Relaxed crystal structures

V64C15S (I-4m2), no spin, relaxed in r2SCAN:
{"group": "I-4m2", "cell": {"a": 13.168, "c": 10.986}, "sites": [["S", "2a", 0, 0, 0], ["C", "2b", 0, 0, 0.5], ["C", "4f", 0, 0.5, -0.0017], ["C", "8h", 0.25, 0.75, 0.25], ["C", "8i", 0.2504, 0, 0.6249], ["C", "8i", 0.2532, 0, 0.1258], ["V", "8i", 0.1613, 0, 0.954], ["V", "8i", 0.6505, 0, 0.457], ["V", "8i", 0.6487, 0, 0.9561], ["V", "8i", 0.1507, 0, 0.4564], ["V", "16j", 0.2502, 0.4005, 0.2922], ["V", "16j", 0.2498, 0.9001, 0.2939], ["V", "8i", 0.1051, 0, 0.176], ["V", "8i", 0.5993, 0, 0.6682], ["V", "8i", 0.5982, 0, 0.1683], ["V", "8i", 0.0997, 0, 0.6672], ["V", "16j", 0.2485, 0.3495, 0.0813], ["V", "16j", 0.2526, 0.849, 0.082]]}

NeV54 (P4/mmm), no spin, relaxed in r2SCAN:
{"group": "P4/mmm", "cell": {"a": 8.993, "c": 9.06}, "sites": [["Ne", "1a", 0, 0, 0], ["V", "2g", 0, 0, 0.224], ["V", "1b", 0, 0, 0.5], ["V", "8s", 0.338, 0, 0.1674], ["V", "4m", 0.3355, 0, 0.5], ["V", "8r", 0.3356, 0.3356, 0.1663], ["V", "4k", 0.3325, 0.3325, 0.5], ["V", "4j", 0.1878, 0.1878, 0], ["V", "8r", 0.1716, 0.1716, 0.3362], ["V", "4n", 0.165, 0.5, 0], ["V", "8t", 0.164, 0.5, 0.3347], ["V", "1c", 0.5, 0.5, 0], ["V", "2h", 0.5, 0.5, 0.3296]]}

V64BC15 (I-4m2), no spin, relaxed in r2SCAN:
{"group": "I-4m2", "cell": {"a": 13.13, "c": 10.974}, "sites": [["B", "2a", 0, 0, 0], ["C", "2b", 0, 0, 0.5], ["C", "4f", 0, 0.5, -0.0006], ["C", "8h", 0.2501, 0.7501, 0.25], ["C", "8i", 0.2501, 0, 0.6246], ["C", "8i", 0.2504, 0, 0.1248], ["V", "8i", 0.1528, 0, 0.9551], ["V", "8i", 0.6506, 0, 0.4564], ["V", "8i", 0.65, 0, 0.9564], ["V", "8i", 0.1505, 0, 0.4565], ["V", "16j", 0.2494, 0.4006, 0.2928], ["V", "16j", 0.2501, 0.9006, 0.2934], ["V", "8i", 0.1002, 0, 0.1698], ["V", "8i", 0.5993, 0, 0.6682], ["V", "8i", 0.5992, 0, 0.1685], ["V", "8i", 0.0995, 0, 0.668], ["V", "16j", 0.25, 0.3494, 0.0816], ["V", "16j", 0.2507, 0.8493, 0.0816]]}

V54B (P4/mmm), no spin, relaxed in r2SCAN:
{"group": "P4/mmm", "cell": {"a": 8.943, "c": 9.068}, "sites": [["B", "1a", 0, 0, 0], ["V", "2g", 0, 0, 0.2191], ["V", "1b", 0, 0, 0.5], ["V", "8s", 0.3329, 0, 0.1655], ["V", "4m", 0.3362, 0, 0.5], ["V", "8r", 0.3358, 0.3358, 0.166], ["V", "4k", 0.3333, 0.3333, 0.5], ["V", "4j", 0.1678, 0.1678, 0], ["V", "8r", 0.1746, 0.1746, 0.34], ["V", "4n", 0.167, 0.5, 0], ["V", "8t", 0.1628, 0.5, 0.3308], ["V", "1c", 0.5, 0.5, 0], ["V", "2h", 0.5, 0.5, 0.3329]]}

V3B2 (P4/mbm), no spin, relaxed in r2SCAN:
{"group": "P4/mbm", "cell": {"a": 5.702, "c": 3.006}, "sites": [["V", "2a", 0, 0, 0], ["V", "4h", 0.1783, 0.6783, 0.5], ["B", "4g", 0.3892, 0.8892, 0]]}
